Relaxed structures from a DFT study of Rh on Si's site in SiC (F-43m)

They can include metastable forms and reference structures, such as a clean host or a free molecule. Learned potentials proposed many of the starting structures, and made any amorphous part.

A periodic cell (C128RhSi127, charge -1), relaxed in HSE06:
256
Lattice="-8.6976 8.6976 8.6976 8.6976 -8.6976 8.6976 8.6976 8.6976 -8.6976" pbc="T T T"
C 7.567 7.568 -7.463
Si 8.705 6.526 -6.48
Si 6.526 8.706 -6.481
C 7.612 5.415 -5.41
C 5.415 7.613 -5.41
Si 4.348 4.349 -4.348
Si 8.697 4.339 -4.336
Si 6.521 6.521 -4.344
Si 4.338 8.698 -4.336
C 7.61 3.253 -3.251
C 11.959 3.261 -3.262
C 5.433 5.433 -3.255
C 3.253 7.611 -3.251
C 7.607 7.607 -3.251
C 3.26 11.96 -3.262
C 9.786 5.428 -3.249
C 5.427 9.787 -3.249
Si 8.697 2.169 -2.17
Si 6.519 4.344 -2.171
Si 10.875 4.343 -2.169
Si 4.344 6.52 -2.171
Si 8.696 6.52 -2.17
Si 2.168 8.698 -2.17
Si 6.519 8.697 -2.17
Si 4.343 10.875 -2.169
C 11.965 1.085 -1.087
C 5.43 3.258 -1.086
C 9.787 3.255 -1.084
C 3.257 5.431 -1.086
C 7.608 5.432 -1.084
C 5.431 7.609 -1.084
C 3.255 9.787 -1.084
Rh -0.001 0 0
Si 4.332 0 0
Si 8.697 0 0
Si 13.062 0 0
Si 2.153 2.153 0.012
Si 6.517 2.169 -0.001
Si 10.878 2.169 0.001
Si -0.001 4.333 0
Si 4.341 4.342 0.002
Si 8.697 4.343 0
Si 2.169 6.517 -0.001
Si 6.52 6.52 0.001
Si -0.001 8.698 0
Si 4.343 8.698 0
Si 2.169 10.878 0.001
Si -0.001 13.062 0
C 3.248 -1.082 1.093
C 7.608 -1.083 1.086
C 11.965 -1.085 1.087
C 5.429 1.085 1.087
C 9.786 1.083 1.086
C 14.146 1.082 1.093
C -1.083 3.249 1.093
C 3.258 3.258 1.092
C 7.608 3.255 1.084
C 11.964 3.258 1.087
C 1.084 5.43 1.087
C 5.432 5.432 1.085
C 9.786 5.432 1.084
C -1.084 7.609 1.086
C 3.255 7.608 1.084
C 7.609 7.609 1.085
C 1.083 9.787 1.086
C 5.431 9.786 1.084
C -1.086 11.966 1.087
C 3.257 11.964 1.087
C 1.082 14.147 1.093
C 1.129 1.13 1.235
Si 4.339 -2.17 2.173
Si 8.697 -2.169 2.17
Si 13.051 -2.169 2.181
Si 2.171 -0.008 2.217
Si 6.517 0 2.174
Si 10.877 0 2.174
Si -0.009 2.171 2.217
Si 4.344 2.169 2.181
Si 8.697 2.169 2.17
Si 13.055 2.17 2.173
Si -2.171 4.34 2.173
Si 2.168 4.344 2.181
Si 6.52 4.343 2.17
Si 10.875 4.344 2.171
Si 0 6.518 2.174
Si 4.343 6.52 2.17
Si 8.698 6.52 2.17
Si -2.169 8.698 2.17
Si 2.168 8.697 2.17
Si 6.519 8.698 2.17
Si -0.001 10.878 2.174
Si 4.344 10.876 2.171
Si -2.169 13.051 2.181
Si 2.17 13.056 2.173
C 7.608 5.428 3.249
C 5.427 7.608 3.249
C 3.26 -3.26 3.266
C 7.61 -3.253 3.251
C 11.959 -3.261 3.262
C 1.095 -1.096 3.306
C 5.434 -1.088 3.263
C 9.786 -1.086 3.262
C -1.096 1.096 3.305
C 3.282 1.085 3.288
C 7.608 1.086 3.262
C 11.96 1.088 3.263
C -3.261 3.261 3.266
C 1.084 3.283 3.288
C 5.435 3.261 3.262
C 9.784 3.253 3.251
C -1.088 5.435 3.263
C 3.26 5.436 3.262
C 1.086 7.609 3.262
C -1.087 9.787 3.262
C 3.253 9.785 3.251
C -3.261 11.96 3.262
C 1.087 11.961 3.263
Si 4.348 -4.349 4.348
Si 6.522 -2.175 4.347
Si 8.697 0 4.349
Si 10.872 2.175 4.347
Si -4.349 4.349 4.348
Si 4.348 4.349 4.35
Si 8.697 4.339 4.336
Si -2.175 6.523 4.347
Si 6.518 6.518 4.33
Si -0.001 8.698 4.349
Si 4.338 8.697 4.336
Si 2.174 10.873 4.347
Si 2.179 -2.179 4.368
Si 10.872 -2.175 4.351
Si -0.001 0 4.365
Si 4.358 0 4.362
Si -2.18 2.179 4.368
Si 2.176 2.176 4.354
Si 6.522 2.175 4.351
Si -0.001 4.359 4.362
Si 2.174 6.523 4.351
Si -2.176 10.873 4.351
C 5.436 -3.262 5.436
C 9.785 -3.263 5.435
C 3.269 -1.089 5.449
C 7.611 -1.089 5.436
C 1.09 1.09 5.446
C 5.444 1.087 5.447
C 9.783 1.089 5.436
C -1.09 3.27 5.449
C 3.264 3.264 5.442
C 7.609 3.263 5.435
C -3.262 5.437 5.436
C 1.087 5.445 5.447
C 5.437 5.437 5.432
C 9.782 5.415 5.41
C -1.09 7.612 5.436
C 3.263 7.61 5.435
C 7.601 7.602 5.392
C -3.264 9.786 5.435
C 1.088 9.784 5.436
C 5.415 9.783 5.41
Si 6.528 -4.354 6.517
Si 10.868 -4.358 6.525
Si 4.354 -2.177 6.528
Si 8.697 -2.18 6.524
Si 2.177 0.001 6.528
Si 6.528 0 6.528
Si 0 2.178 6.528
Si 4.353 2.178 6.527
Si 8.697 2.18 6.524
Si -2.178 4.354 6.528
Si 2.177 4.353 6.527
Si 6.527 4.358 6.525
Si 10.866 4.354 6.517
Si -4.354 6.529 6.517
Si -0.001 6.529 6.528
Si 4.357 6.527 6.525
Si 8.689 6.526 6.481
Si -2.18 8.697 6.524
Si 2.179 8.698 6.524
Si 6.526 8.69 6.481
Si -4.358 10.868 6.525
Si 4.353 10.867 6.517
C 5.439 -5.439 7.606
C 9.779 -5.449 7.605
C 3.265 -3.265 7.613
C 7.612 -3.268 7.611
C 1.088 -1.088 7.613
C 5.442 -1.09 7.614
C 9.78 -1.089 7.612
C -1.089 1.088 7.613
C 3.265 1.089 7.614
C 7.614 1.089 7.612
C -3.266 3.266 7.613
C 1.088 3.266 7.614
C 5.44 3.267 7.611
C 9.782 3.268 7.611
C -5.44 5.44 7.606
C -1.09 5.442 7.614
C 3.266 5.44 7.611
C 7.615 5.449 7.605
C -3.269 7.613 7.611
C 1.089 7.614 7.612
C 5.448 7.616 7.605
C -5.45 9.78 7.605
C -1.09 9.781 7.612
Si 6.544 -6.545 8.685
Si 4.355 -4.356 8.696
Si 2.177 -2.177 8.697
Si 6.528 -2.18 8.698
Si -0.001 0 8.698
Si 4.354 0 8.698
Si -2.178 2.177 8.697
Si 2.177 2.177 8.698
Si 6.528 2.181 8.697
Si -4.356 4.356 8.696
Si -0.001 4.354 8.698
Si 4.355 4.356 8.7
Si -6.545 6.545 8.686
Si -2.181 6.528 8.698
Si 2.18 6.528 8.697
Si 6.544 6.545 8.71
C 5.44 -3.267 9.784
C 3.265 -1.089 9.782
C 1.088 1.088 9.783
C 5.442 1.09 9.782
C -1.089 3.266 9.782
C 3.265 3.266 9.782
C -3.267 5.44 9.784
C 1.089 5.442 9.781
C 5.439 5.44 9.79
Si 4.353 -2.178 10.868
Si 2.177 -0.001 10.868
Si -0.001 2.178 10.868
Si 4.354 2.178 10.867
Si -2.179 4.353 10.868
Si 2.177 4.355 10.867
C 1.09 -1.09 11.949
C 5.444 -1.087 11.949
C -1.091 1.09 11.949
C 3.269 1.089 11.947
C 1.089 3.27 11.947
C 3.264 -3.264 11.953
C -3.265 3.264 11.953
Si 2.176 -2.176 13.042
Si -0.001 0 13.03
Si 4.358 0 13.033
Si -2.177 2.176 13.042
Si 2.179 2.179 13.027
Si 0 4.359 13.033
C 3.282 -1.085 14.108
C 1.095 1.096 14.09
C -1.085 3.283 14.108
C 3.26 3.261 14.129
Si 2.171 0.008 15.178
Si 0.007 2.171 15.178
C 1.129 -1.13 16.161
C -1.13 1.13 16.161

A periodic cell (C128RhSi127, charge -1, net moment 2 μB), relaxed in HSE06:
256
Lattice="-8.6976 8.6976 8.6976 8.6976 -8.6976 8.6976 8.6976 8.6976 -8.6976" pbc="T T T"
C 7.564 7.507 -7.507
Si 8.703 6.5 -6.499
Si 6.537 8.692 -6.511
C 7.612 5.408 -5.408
C 11.956 5.434 -5.434
C 5.427 7.609 -5.423
C 9.785 7.603 -5.42
Si 4.348 4.348 -4.348
Si 8.697 4.335 -4.335
Si 6.525 6.518 -4.347
Si 10.871 6.522 -4.343
Si 4.347 8.696 -4.345
C 7.61 3.25 -3.25
C 11.959 3.261 -3.261
C 5.434 5.434 -3.257
C 9.786 5.431 -3.255
C 3.259 7.612 -3.258
C 7.609 7.609 -3.258
C 5.434 9.785 -3.257
C 3.262 11.955 -3.264
Si 4.336 2.171 -2.171
Si 8.697 2.168 -2.168
Si 13.052 2.175 -2.175
Si 6.52 4.344 -2.172
Si 10.873 4.347 -2.172
Si 4.348 6.524 -2.174
Si 8.696 6.521 -2.174
Si 2.172 8.698 -2.174
Si 6.523 8.697 -2.175
Si 4.348 10.871 -2.174
C 3.244 1.087 -1.087
C 7.607 1.084 -1.084
C 11.967 1.086 -1.085
C 5.431 3.259 -1.086
C 9.787 3.258 -1.084
C 3.262 5.44 -1.088
C 7.609 5.433 -1.086
C 5.436 7.611 -1.086
C 9.783 7.61 -1.086
C 3.26 9.784 -1.086
C 5.438 11.956 -1.085
C 3.269 14.121 -1.089
Rh -0.001 0 0
Si 4.329 0 0
Si 8.697 0 0
Si 13.065 0 0
Si 2.159 2.186 0.006
Si 6.516 2.171 0
Si 10.878 2.171 0
Si 8.697 4.345 0
Si -0.001 4.35 0
Si 4.349 4.352 0.002
Si 2.173 6.523 0
Si 6.524 6.524 0
Si -0.001 8.698 0
Si 4.348 8.698 0
Si 2.173 10.872 0
Si -0.001 13.045 0
Si 4.349 13.043 -0.001
Si 2.159 15.209 -0.005
C 3.244 -1.087 1.087
C 7.607 -1.084 1.084
C 11.967 -1.086 1.086
C 5.427 1.086 1.086
C 9.787 1.084 1.084
C 14.15 1.087 1.087
C -1.089 3.278 1.094
C 3.269 3.275 1.089
C 7.607 3.258 1.085
C 11.963 3.259 1.087
C 1.087 5.439 1.089
C 5.438 5.439 1.086
C 9.785 5.433 1.087
C -1.086 7.611 1.088
C 3.26 7.611 1.087
C 7.611 7.61 1.087
C 1.085 9.784 1.088
C 5.436 9.784 1.087
C -1.088 11.956 1.089
C 3.262 11.955 1.088
C 1.087 14.118 1.094
C 1.132 1.191 1.191
Si 4.336 -2.171 2.171
Si 8.697 -2.168 2.168
Si 13.052 -2.175 2.176
Si 2.159 0.005 2.186
Si 6.516 0 2.171
Si 10.878 0 2.171
Si -0.007 2.198 2.198
Si 4.342 2.175 2.176
Si 8.697 2.168 2.168
Si 13.058 2.171 2.171
Si 6.521 4.347 2.172
Si 10.874 4.344 2.172
Si -2.175 4.354 2.176
Si 2.172 4.35 2.18
Si 0 6.523 2.177
Si 4.348 6.524 2.174
Si 8.698 6.521 2.175
Si -2.174 8.698 2.174
Si 2.172 8.698 2.174
Si 6.523 8.698 2.175
Si -0.001 10.872 2.177
Si 4.348 10.872 2.174
Si -2.173 13.045 2.18
Si 2.173 13.041 2.176
C 7.61 -3.25 3.251
C 11.959 -3.261 3.262
C 5.431 -1.087 3.26
C 9.787 -1.085 3.258
C -1.089 1.094 3.278
C 3.269 1.089 3.275
C 7.607 1.085 3.258
C 11.963 1.087 3.26
C -3.26 3.263 3.264
C 1.084 3.289 3.29
C 5.435 3.261 3.262
C 9.785 3.25 3.251
C -1.089 5.442 3.267
C 3.262 5.44 3.264
C 7.608 5.431 3.256
C 11.96 5.434 3.258
C -3.26 7.612 3.259
C 1.087 7.611 3.265
C 5.434 7.61 3.258
C 9.785 7.609 3.259
C -1.088 9.784 3.265
C 3.259 9.783 3.259
C -3.264 11.955 3.264
C 1.088 11.953 3.267
Si 4.348 -4.348 4.348
Si 8.697 -4.335 4.335
Si 6.52 -2.172 4.344
Si 10.873 -2.172 4.347
Si 8.697 0 4.346
Si 6.521 2.172 4.347
Si 10.874 2.172 4.344
Si -4.349 4.348 4.348
Si 8.697 4.335 4.335
Si 6.523 6.522 4.344
Si 10.869 6.518 4.348
Si 4.347 8.699 4.346
Si -0.001 0 4.35
Si 4.349 0.001 4.353
Si -2.175 2.176 4.355
Si 2.172 2.18 4.351
Si 4.349 4.35 4.35
Si -0.001 4.363 4.363
Si -2.177 6.526 4.351
Si 2.176 6.526 4.354
Si -0.001 8.698 4.353
Si -2.178 10.87 4.354
Si 2.176 10.87 4.351
C 7.613 -5.408 5.409
C 11.956 -5.434 5.435
C 5.434 -3.258 5.434
C 9.786 -3.255 5.431
C 3.262 -1.088 5.44
C 7.609 -1.086 5.433
C 1.087 1.089 5.439
C 5.438 1.086 5.44
C 9.785 1.086 5.433
C -1.089 3.267 5.443
C 3.262 3.264 5.44
C 7.608 3.255 5.431
C -3.263 5.436 5.437
C 1.087 5.447 5.448
C 5.438 5.434 5.435
C 9.781 5.408 5.409
C -1.09 7.613 5.44
C 3.266 7.611 5.439
C 7.609 7.603 5.42
C -3.267 9.784 5.439
C 1.089 9.782 5.44
C 5.427 9.787 5.423
Si 8.703 -6.5 6.5
Si 6.525 -4.347 6.518
Si 10.871 -4.343 6.522
Si 4.348 -2.174 6.524
Si 8.696 -2.174 6.521
Si 2.173 0 6.523
Si 6.524 0 6.524
Si 0 2.177 6.524
Si 4.348 2.174 6.524
Si 8.698 2.174 6.521
Si 6.523 4.343 6.522
Si 10.869 4.347 6.518
Si -2.177 4.351 6.526
Si 2.176 4.353 6.526
Si -4.356 6.522 6.523
Si -0.001 6.529 6.53
Si 4.36 6.527 6.527
Si 8.691 6.5 6.5
Si -2.182 8.698 6.527
Si 2.181 8.698 6.527
Si 6.537 8.703 6.512
C 7.564 -7.507 7.508
C 9.83 7.507 7.507
C 5.427 -5.423 7.609
C 9.785 -5.42 7.604
C 3.259 -3.258 7.612
C 7.609 -3.259 7.609
C 5.436 -1.087 7.612
C 9.783 -1.087 7.611
C -1.086 1.087 7.611
C 3.26 1.086 7.611
C 7.611 1.087 7.611
C 1.087 3.264 7.612
C 5.434 3.257 7.61
C 9.785 3.259 7.609
C -1.09 5.44 7.613
C 3.266 5.438 7.611
C 7.609 5.42 7.604
C -3.271 7.612 7.612
C 1.089 7.614 7.614
C 5.453 7.611 7.611
Si 6.537 -6.512 8.693
Si 4.347 -4.345 8.697
Si 2.172 -2.174 8.698
Si 6.523 -2.175 8.698
Si -0.001 0 8.698
Si 4.348 0 8.698
Si -2.174 2.174 8.698
Si 2.172 2.174 8.698
Si 6.523 2.175 8.698
Si 4.347 4.345 8.699
Si -0.001 4.352 8.698
Si -2.182 6.526 8.698
Si 2.181 6.526 8.698
Si 6.537 6.511 8.703
C 5.434 -3.258 9.786
C 3.26 -1.086 9.785
C 1.085 1.087 9.785
C 5.436 1.087 9.784
C -1.088 3.264 9.784
C 3.259 3.258 9.784
C -3.267 5.438 9.785
C 1.089 5.44 9.783
C 5.427 5.423 9.787
Si 4.348 -2.174 10.872
Si 2.173 0 10.873
Si -0.001 2.177 10.872
Si 4.348 2.174 10.872
Si -2.178 4.353 10.87
Si 2.176 4.351 10.87
C -1.088 1.089 11.957
C 3.262 1.088 11.955
C -3.264 3.264 11.956
C 1.088 3.267 11.953
Si -0.001 0 13.045
Si 4.349 -0.001 13.043
Si -2.173 2.18 13.045
Si 2.173 2.176 13.041
C 3.269 -1.089 14.121
C 1.087 1.094 14.118
Si 2.159 -0.005 15.209

A periodic cell (C128RhSi127, charge +1), relaxed in DD-r2SCAN (15.3% exact exchange):
256
Lattice="-8.6887 8.6887 8.6887 8.6887 -8.6887 8.6887 8.6887 8.6887 -8.6887" pbc="T T T"
C 7.602 7.603 -7.602
Si 8.686 6.516 -6.517
Si 6.515 8.689 -6.516
C 7.601 5.431 -5.431
C 5.429 7.603 -5.43
Si 4.346 4.343 -4.344
Si 8.688 4.346 -4.346
Si 6.516 6.518 -4.345
Si 10.854 6.516 -4.344
Si 4.345 8.688 -4.344
Si 8.686 8.689 -4.344
Si 6.515 10.859 -4.345
C 3.257 3.258 -3.258
C 7.602 3.26 -3.26
C 11.946 3.258 -3.258
C 5.429 5.432 -3.259
C 9.773 5.431 -3.258
C 3.259 7.602 -3.256
C 7.601 7.603 -3.258
C 5.429 9.774 -3.258
C 3.257 11.947 -3.258
Si 13.034 2.172 -2.173
Si 2.173 4.342 -2.17
Si 10.862 4.346 -2.174
Si 6.519 4.351 -2.178
Si 4.346 6.517 -2.17
Si 8.687 6.519 -2.173
Si 2.178 8.685 -2.165
Si 6.515 8.689 -2.172
Si 4.343 10.858 -2.173
C 11.948 1.087 -1.087
C 16.29 1.085 -1.085
C 1.085 3.258 -1.085
C 5.426 3.265 -1.092
C 9.775 3.26 -1.087
C 14.118 3.257 -1.084
C 3.257 5.431 -1.085
C 7.602 5.433 -1.087
C 1.087 7.602 -1.083
C 5.43 7.603 -1.085
C 9.772 7.603 -1.084
C 3.259 9.775 -1.084
C 1.085 11.947 -1.085
C 5.429 11.945 -1.087
C 3.255 14.117 -1.087
Si 13.034 0.001 0
Si 17.374 -0.001 0
Si 2.166 2.172 0
Si 6.537 2.197 -0.025
Si 10.869 2.178 -0.006
Si 15.205 2.171 0.002
Si -0.001 4.343 0.003
Si 4.343 4.35 0
Si 8.694 4.354 -0.006
Si 2.172 6.517 0.003
Si 6.516 6.519 0
Si -0.001 8.688 0.002
Si 4.345 8.688 0.002
Si 8.686 8.689 0.002
Si 2.17 10.858 0
Si 6.515 10.859 0
Si 4.337 13.023 -0.006
Si 2.161 15.199 -0.006
C 5.38 1.135 1.037
C 11.946 -1.086 1.087
C 1.085 1.086 1.087
C 9.78 1.09 1.083
C 14.118 1.086 1.087
C -1.087 3.258 1.087
C 3.25 3.265 1.084
C 7.605 3.265 1.083
C 11.948 3.26 1.086
C 1.083 5.432 1.087
C 5.429 5.43 1.087
C 9.775 5.433 1.086
C -1.088 7.603 1.086
C 3.258 7.603 1.087
C 7.601 7.602 1.087
C 1.084 9.774 1.087
C 5.43 9.775 1.087
C -1.088 11.946 1.087
C 3.255 11.945 1.086
C 1.083 14.117 1.086
Si 13.034 -2.172 2.173
Si 2.165 0 2.173
Rh 6.515 0 2.172
Si 10.866 0 2.173
Si -0.003 2.173 2.173
Si 4.318 2.197 2.194
Si 8.713 2.197 2.151
Si 13.034 2.172 2.172
Si -2.173 4.344 2.173
Si 2.164 4.351 2.176
Si 6.515 4.351 2.173
Si 10.866 4.351 2.169
Si -0.003 6.518 2.173
Si 4.343 6.518 2.173
Si 8.688 6.519 2.172
Si -2.173 8.689 2.173
Si 2.171 8.689 2.173
Si 6.515 8.689 2.173
Si -0.003 10.859 2.172
Si 4.343 10.859 2.172
Si -2.173 13.033 2.173
Si 2.164 13.026 2.169
C 11.948 -3.26 3.259
C 1.085 -1.086 3.258
C 5.38 -1.135 3.308
C 9.78 -1.09 3.262
C -1.087 1.086 3.258
C 3.25 1.09 3.262
C 7.651 1.135 3.308
C 11.946 1.086 3.259
C -3.259 3.258 3.258
C 1.083 3.26 3.259
C 5.426 3.265 3.262
C 9.78 3.265 3.261
C -1.088 5.431 3.259
C 3.255 5.433 3.259
C 7.601 5.43 3.259
C -3.259 7.603 3.259
C 1.084 7.603 3.259
C 5.43 7.602 3.258
C 9.773 7.603 3.258
C -1.088 9.774 3.259
C 3.258 9.775 3.258
C -3.259 11.946 3.259
C 1.083 11.945 3.258
C 3.251 14.113 3.261
Si 10.865 2.172 4.345
Si -0.004 4.346 4.345
Si 8.688 4.35 4.345
Si 13.032 4.343 4.342
Si -2.174 6.516 4.343
Si 2.17 6.519 4.345
Si 6.515 6.518 4.345
Si 10.858 6.517 4.342
Si -0.001 8.689 4.343
Si 4.345 8.689 4.343
Si 8.686 8.688 4.343
Si -2.173 10.861 4.343
Si 2.172 10.861 4.342
Si 6.516 10.859 4.345
Si 4.343 13.028 4.345
Si 6.537 -2.197 4.37
Si 10.869 -2.178 4.351
Si 4.318 0.022 4.37
Si 8.713 -0.022 4.37
Si 2.161 2.178 4.351
Si 6.494 2.197 4.37
Si 4.337 4.354 4.351
C 7.602 -5.433 5.433
C 5.427 -3.265 5.437
C 9.775 -3.26 5.433
C 3.251 -1.089 5.437
C 7.605 -1.09 5.438
C 1.083 1.087 5.433
C 5.426 1.09 5.438
C 9.78 1.089 5.437
C -1.087 3.257 5.429
C 3.255 3.26 5.433
C 7.604 3.265 5.437
C -3.26 5.429 5.429
C 1.085 5.431 5.431
C 5.429 5.433 5.433
C 9.773 5.431 5.43
C -1.087 7.603 5.431
C 3.259 7.603 5.429
C 7.601 7.603 5.43
C -3.259 9.775 5.431
C 1.087 9.775 5.429
C 5.43 9.775 5.43
Si 8.687 -6.519 6.518
Si 6.519 -4.351 6.524
Si 4.343 -2.172 6.522
Si 8.694 -2.178 6.527
Si 2.164 0.004 6.524
Si 6.515 0 6.523
Si -0.004 2.172 6.518
Si 4.337 2.178 6.527
Si 8.688 2.172 6.522
Si -2.177 4.338 6.51
Si 2.169 4.346 6.519
Si 10.858 4.342 6.515
Si 6.512 4.351 6.524
Si -4.352 6.51 6.507
Si -0.001 6.516 6.512
Si 4.343 6.519 6.518
Si 8.685 6.517 6.516
Si -2.173 8.689 6.511
Si 2.178 8.692 6.51
Si 6.515 8.689 6.517
Si -4.346 10.861 6.512
Si 0.005 10.867 6.507
C 3.258 -3.258 7.603
C 7.602 -3.26 7.605
C 5.429 -1.086 7.603
C -1.088 1.086 7.604
C 3.255 1.087 7.605
C 7.601 1.086 7.603
C 1.085 3.258 7.603
C 5.429 3.26 7.605
C -1.084 5.424 7.596
C 3.257 5.431 7.603
C 7.601 5.432 7.605
C -3.263 7.599 7.596
C 1.092 7.6 7.596
C 5.429 7.603 7.604
C 9.771 7.602 7.601
C -5.438 9.777 7.596
C -1.084 9.778 7.596
Si 4.346 -4.343 8.689
Si 2.172 -2.17 8.689
Si 6.516 -2.172 8.691
Si 4.343 0.001 8.691
Si 2.17 2.172 8.692
Si 6.515 2.173 8.691
Si -0.001 4.339 8.689
Si 4.343 4.346 8.692
Si 8.685 4.343 8.689
Si -2.195 6.491 8.664
Si 2.176 6.516 8.689
Si 6.515 6.518 8.691
Si -4.371 8.667 8.664
Si 0.024 8.71 8.664
C -1.038 7.553 9.726
C 5.43 -3.258 9.775
C 3.258 -1.085 9.775
C 1.084 1.086 9.776
C 5.43 1.086 9.775
C -1.087 3.258 9.775
C 3.259 3.257 9.775
C -3.263 5.424 9.772
C 1.092 5.424 9.772
C 5.429 5.431 9.776
C -5.438 7.599 9.772
Si -4.371 6.491 10.84
Si 4.345 -2.171 10.861
Si 2.171 0 10.861
Si -0.001 2.17 10.862
Si 4.345 2.171 10.862
Si -2.173 4.338 10.861
Si 2.178 4.338 10.865
Si 0.024 6.491 10.883
C 3.259 -3.257 11.947
C -1.088 1.086 11.947
C 3.258 1.085 11.947
C -3.259 3.258 11.947
C 1.087 3.256 11.948
C -1.084 5.424 11.951
Si 4.343 -0.001 13.031
Si 2.172 2.17 13.033
Si 0.005 4.335 13.04
C 3.255 -1.087 14.117
C 1.083 1.086 14.118
Si 2.164 -0.004 15.199
